Relaxed crystal structures

Nb2FeCo (P4/nmm), relaxed in r2SCAN:
{"group": "P4/nmm", "origin": 2, "cell": {"a": 3.509, "c": 9.588}, "sites": [["Nb", "2c", 0.25, 0.25, 0.2488], ["Nb", "2c", 0.25, 0.25, 0.5641], ["Fe", "2a", 0.75, 0.25, 0], ["Co", "2c", 0.25, 0.25, 0.8244]]}

Nb2FeCo (R-3m), relaxed in r2SCAN:
{"group": "R-3m", "cell": {"a": 4.923, "c": 107.355}, "sites": [["Fe", "3a", 0, 0, 0], ["Co", "3b", 0, 0, 0.5], ["Nb", "6c", 0, 0, 0.2481], ["Nb", "6c", 0, 0, 0.0419], ["Nb", "6c", 0, 0, 0.0879], ["Nb", "6c", 0, 0, 0.114], ["Nb", "6c", 0, 0, 0.1382], ["Nb", "6c", 0, 0, 0.1633], ["Nb", "6c", 0, 0, 0.2071], ["Nb", "6c", 0, 0, 0.2918], ["Nb", "6c", 0, 0, 0.3373], ["Nb", "6c", 0, 0, 0.3633], ["Nb", "6c", 0, 0, 0.3871], ["Nb", "6c", 0, 0, 0.4135], ["Nb", "6c", 0, 0, 0.4594], ["Fe", "18h", 0.8325, 0.1675, 0.0187], ["Fe", "18h", 0.8318, 0.1682, 0.2686], ["Co", "18h", 0.8318, 0.1682, 0.5183], ["Co", "18h", 0.8273, 0.1727, 0.7708]]}

Nb2FeCo (P2/c), relaxed in r2SCAN:
{"group": "P2/c", "cell": {"a": 2.83, "b": 46.647, "c": 8.042, "beta": 89.91}, "sites": [["Fe", "2e", 0, 0, 0.25], ["Co", "2d", 0.5, 0, 0], ["Fe", "4g", 0.0005, 0.0431, 0], ["Co", "2f", 0.5, 0.043, 0.25], ["Co", "2f", 0.5, 0.957, 0.25], ["Fe", "2e", 0, 0.0861, 0.25], ["Fe", "2e", 0, 0.9139, 0.25], ["Co", "4g", 0.5014, 0.086, 0.0001], ["Fe", "4g", 0.0058, 0.1293, 0.0002], ["Co", "2f", 0.5, 0.1289, 0.25], ["Co", "2f", 0.5, 0.8713, 0.25], ["Fe", "2e", 0, 0.1724, 0.25], ["Fe", "2e", 0, 0.8279, 0.25], ["Co", "4g", 0.5188, 0.1715, 0.0003], ["Nb", "2f", 0.5, 0.2214, 0.25], ["Nb", "4g", 0.865, 0.2209, 0.577], ["Nb", "2f", 0.5, 0.728, 0.25], ["Nb", "4g", 0.8285, 0.2724, 0.0823], ["Nb", "2f", 0.5, 0.3222, 0.25], ["Nb", "4g", 0.8346, 0.3224, 0.584], ["Nb", "2f", 0.5, 0.6268, 0.25], ["Nb", "4g", 0.8334, 0.3731, 0.0834], ["Nb", "2f", 0.5, 0.4239, 0.25], ["Nb", "4g", 0.8341, 0.4239, 0.5832], ["Nb", "2f", 0.5, 0.5254, 0.25], ["Nb", "4g", 0.8337, 0.4746, 0.0832]]}

Nb2FeCo (C2/m), relaxed in r2SCAN:
{"group": "C2/m", "cell": {"a": 8.455, "b": 4.893, "c": 14.262, "beta": 101.37}, "sites": [["Fe", "2a", 0, 0, 0], ["Fe", "8j", 0.1322, 0.2512, 0.1445], ["Co", "4i", 0.881, 0, 0.1449], ["Co", "2c", 0, 0, 0.5], ["Co", "4f", 0.25, 0.25, 0.5], ["Nb", "4i", 0.3427, 0, 0.029], ["Nb", "4i", 0.4101, 0, 0.23], ["Nb", "4i", 0.4705, 0, 0.4109], ["Nb", "4i", 0.1082, 0, 0.3249], ["Nb", "4i", 0.7732, 0, 0.319]]}

Nb2FeCo (P2), relaxed in r2SCAN:
{"group": "P2", "cell": {"a": 2.81, "b": 45.113, "c": 8.39, "beta": 89.52}, "sites": [["Fe", "1a", 0, 0, 0], ["Fe", "2e", -0.0275, -0.0002, 0.3318], ["Co", "1d", 0.5, 0.0314, 0.5], ["Co", "2e", 0.491, 0.0315, 0.1671], ["Fe", "1a", 0, 0.0633, 0], ["Fe", "2e", -0.0033, 0.0632, 0.3337], ["Co", "1d", 0.5, 0.0952, 0.5], ["Co", "2e", 0.4991, 0.0951, 0.1668], ["Fe", "1a", 0, 0.1269, 0], ["Fe", "2e", 0, 0.1269, 0.3333], ["Co", "1d", 0.5, 0.1588, 0.5], ["Co", "2e", 0.5, 0.1588, 0.1666], ["Fe", "1a", 0, 0.1907, 0], ["Fe", "2e", 0, 0.1907, 0.3333], ["Co", "1d", 0.5, 0.2224, 0.5], ["Co", "2e", 0.4999, 0.2224, 0.1667], ["Fe", "1a", 0, 0.2544, 0], ["Fe", "2e", -0.0004, 0.2544, 0.3333], ["Co", "1d", 0.5, 0.2858, 0.5], ["Co", "2e", 0.4987, 0.2857, 0.1666], ["Fe", "1a", 0, 0.3184, 0], ["Fe", "2e", -0.0055, 0.3183, 0.3338], ["Co", "1d", 0.5, 0.3488, 0.5], ["Co", "2e", 0.481, 0.3482, 0.1682], ["Nb", "1c", 0.5, 0.3942, 0], ["Nb", "2e", 0.9147, 0.3901, 0.331], ["Nb", "1d", 0.5, 0.4426, 0.5], ["Nb", "2e", 0.8233, 0.4435, 0.8317], ["Nb", "1c", 0.5, 0.4941, 0], ["Nb", "2e", 0.8422, 0.4939, 0.334], ["Nb", "1d", 0.5, 0.5455, 0.5], ["Nb", "2e", 0.8311, 0.5455, 0.8331], ["Nb", "1c", 0.5, 0.5966, 0], ["Nb", "2e", 0.8341, 0.5967, 0.3333], ["Nb", "1d", 0.5, 0.6479, 0.5], ["Nb", "2e", 0.8346, 0.6478, 0.8335], ["Nb", "1c", 0.5, 0.6992, 0], ["Nb", "2e", 0.8325, 0.6992, 0.3332], ["Nb", "1d", 0.5, 0.7502, 0.5], ["Nb", "2e", 0.8331, 0.7504, 0.8335], ["Nb", "1c", 0.5, 0.8017, 0], ["Nb", "2e", 0.8343, 0.8014, 0.3334], ["Nb", "1d", 0.5, 0.8526, 0.5], ["Nb", "2e", 0.8281, 0.8532, 0.8327], ["Nb", "1c", 0.5, 0.9029, 0], ["Nb", "2e", 0.8447, 0.9037, 0.335], ["Nb", "1d", 0.5, 0.9563, 0.5], ["Nb", "2e", 0.6755, 0.9561, 0.8325]]}

Nb2FeCo (Fm-3m), relaxed in r2SCAN:
{"group": "Fm-3m", "cell": {"a": 6.156}, "sites": [["Nb", "8c", 0.25, 0.25, 0.25], ["Fe", "4a", 0, 0, 0], ["Co", "4b", 0.5, 0.5, 0.5]]}

Nb2FeCo (Cm), relaxed in r2SCAN:
{"group": "Cm", "cell": {"a": 8.46, "b": 4.926, "c": 14.151, "beta": 101.57}, "sites": [["Fe", "2a", 0, 0, 0], ["Co", "4b", 0.1303, 0.2507, 0.1474], ["Fe", "2a", 0.8791, 0, 0.1474], ["Co", "4b", 0.8669, 0.2534, 0.859], ["Co", "2a", 0.1201, 0, 0.859], ["Fe", "2a", -0.0011, 0, 0.5051], ["Fe", "4b", 0.249, 0.2501, 0.5051], ["Nb", "2a", 0.3433, 0, 0.03], ["Nb", "2a", 0.6587, 0, 0.9759], ["Nb", "2a", 0.4053, 0, 0.2258], ["Nb", "2a", 0.5929, 0, 0.7844], ["Nb", "2a", 0.4668, 0, 0.4086], ["Nb", "2a", 0.531, 0, 0.6012], ["Nb", "2a", 0.1062, 0, 0.3276], ["Nb", "2a", 0.892, 0, 0.6827], ["Nb", "2a", 0.7717, 0, 0.3235], ["Nb", "2a", 0.2265, 0, 0.6865]]}

Nb2FeCo (Cm), relaxed in r2SCAN:
{"group": "Cm", "cell": {"a": 8.439, "b": 4.945, "c": 16.907, "beta": 99.71}, "sites": [["Nb", "2a", 0, 0, 0], ["Nb", "2a", 0.0005, 0, 0.4737], ["Nb", "2a", 0.0582, 0, 0.6435], ["Nb", "2a", 0.1027, 0, 0.2922], ["Nb", "2a", 0.3516, 0, 0.0545], ["Nb", "2a", 0.368, 0, 0.5577], ["Nb", "2a", 0.4144, 0, 0.2163], ["Nb", "2a", 0.4676, 0, 0.3772], ["Nb", "2a", 0.5876, 0, 0.7495], ["Nb", "2a", 0.6897, 0, 0.5575], ["Nb", "2a", 0.777, 0, 0.2955], ["Nb", "2a", 0.9479, 0, 0.8197], ["Fe", "2a", 0.2591, 0, 0.7928], ["Fe", "2a", 0.4718, 0, 0.9082], ["Fe", "2a", 0.6774, 0, 0.0288], ["Fe", "2a", 0.8914, 0, 0.1474], ["Fe", "4b", 0.2213, 0.2525, 0.9085], ["Co", "4b", 0.1382, 0.2485, 0.1481], ["Co", "4b", 0.2345, 0.2498, 0.4267], ["Co", "4b", 0.3253, 0.2533, 0.6881]]}
